Relaxed structures: Zn0.6875Cd0.3125Se/Zn0.8125Mg0.1875Se on Zn0.75Cd0.25Se(001)

Each layer is strained to the substrate's lattice, and an alloy is one quasirandom cell.

Bulk Zn0.8125Mg0.1875Se, strained in its (001) plane (Zn0.8125Mg0.1875Se), relaxed in r2SCAN+rVV10:
{"group": "C2", "cell": {"a": 11.528, "b": 11.528, "c": 11.24, "beta": 90.0}, "sites": [["Mg", "2a", 0, 0.7533, 0], ["Mg", "4c", 0.0004, 0.4993, 0.7494], ["Se", "4c", 0.1242, 0.1249, 0.3757], ["Se", "4c", 0.1243, 0.1243, 0.8731], ["Se", "4c", 0.1245, 0.8751, 0.6266], ["Se", "4c", 0.1279, 0.3717, 0.6186], ["Se", "4c", 0.1285, 0.8786, 0.1316], ["Se", "4c", 0.1285, 0.3714, 0.1203], ["Se", "4c", 0.1285, 0.6286, 0.3794], ["Se", "4c", 0.1326, 0.6254, 0.8756], ["Zn", "2a", 0, 0.2468, 0], ["Zn", "2b", 0, 0.2474, 0.5], ["Zn", "2b", 0, 0.7528, 0.5], ["Zn", "4c", 0.0004, 0.0013, 0.252], ["Zn", "4c", 0.2466, 0.9997, 0.0001], ["Zn", "4c", 0.2471, 0.9999, 0.501], ["Zn", "4c", 0.2479, 0.25, 0.7474], ["Zn", "4c", 0.2481, 0.2498, 0.2513]]}

A superlattice of the two layers (6 Cd, 5 Mg, 48 Se and 37 Zn atoms), relaxed in r2SCAN:
96
Lattice="8.1515 0 0 0 8.1515 0 0 0 34.3493" pbc="T T T"
Zn 0.015 0.012 0.77
Cd 4.073 0.011 0.776
Zn 0.014 4.065 0.79
Zn 4.066 4.062 0.801
Se 2.037 4.065 2.206
Se 6.119 4.084 2.196
Se 1.925 0.004 2.267
Se 6.236 8.144 2.259
Zn 2.003 2.042 3.614
Zn 6.153 2.045 3.601
Zn 2.004 6.105 3.611
Zn 6.157 6.109 3.636
Se 4.077 1.945 4.917
Se 4.062 6.215 4.949
Se 0.003 2.051 5.036
Se 0.024 6.1 5.073
Zn 0.024 0.02 6.444
Zn 4.05 0.024 6.434
Zn 0.022 4.056 6.445
Cd 4.038 4.066 6.462
Se 6.111 0.003 7.784
Se 2.037 0.112 7.894
Se 6.228 4.075 7.882
Se 1.908 3.973 7.99
Zn 1.987 2.029 9.477
Cd 6.152 2.014 9.49
Cd 1.994 6.142 9.466
Cd 6.167 6.14 9.477
Se 3.961 2.138 10.939
Se 4.079 6.005 11.047
Se 0.104 2.015 11.079
Se 0.007 6.126 11.187
Zn 0.025 0.022 12.525
Cd 4.064 0.027 12.501
Zn 0.018 4.047 12.505
Zn 4.054 4.045 12.496
Se 2.039 4.07 13.925
Se 6.111 4.05 13.889
Se 6.224 0.014 13.99
Se 1.936 8.148 14.026
Zn 2.013 2.055 15.342
Zn 6.142 2.054 15.345
Zn 6.141 6.09 15.315
Zn 2.013 6.089 15.354
Se 4.07 1.994 16.678
Se 4.085 6.153 16.687
Se 0.009 2.066 16.759
Se 8.144 6.082 16.767
Zn 0.008 0.009 18.116
Zn 4.063 0.008 18.116
Zn 0.009 4.064 18.185
Mg 4.067 4.064 18.155
Se 6.119 0.052 19.487
Se 2.028 8.147 19.536
Se 6.161 4.022 19.592
Se 1.988 4.076 19.635
Zn 2.014 2.006 20.98
Zn 6.138 2.004 20.979
Zn 2.012 6.141 20.988
Mg 6.137 6.144 20.986
Se 4.076 1.979 22.34
Se 0.001 2.026 22.412
Se 4.021 6.169 22.392
Se 0.055 6.115 22.465
Zn 0.013 0.008 23.825
Zn 4.061 0.012 23.813
Zn 0.015 4.059 23.838
Mg 4.064 4.064 23.819
Se 2.034 0.006 25.215
Se 6.117 -0.001 25.194
Se 1.987 4.071 25.29
Se 6.168 4.076 25.269
Zn 2.018 2.01 26.629
Zn 6.136 2.009 26.619
Zn 2.016 6.143 26.635
Zn 6.136 6.143 26.628
Se 0.006 2.015 28.03
Se 4.072 1.979 27.971
Se 0 6.138 28.049
Se 4.076 6.178 27.99
Zn 4.062 0.017 29.438
Zn 0.012 4.064 29.396
Mg 4.065 4.066 29.424
Zn 0.01 0.015 29.46
Se 6.109 0.057 30.825
Se 6.185 4.027 30.818
Se 2.038 0.001 30.876
Se 1.964 4.077 30.869
Zn 2.005 2.051 32.27
Zn 6.149 2.052 32.262
Zn 2.002 6.102 32.274
Mg 6.148 6.105 32.27
Se 4.08 2.152 33.602
Se 4.021 5.996 33.649
Se 8.151 2.037 33.712
Se 0.055 6.115 33.764
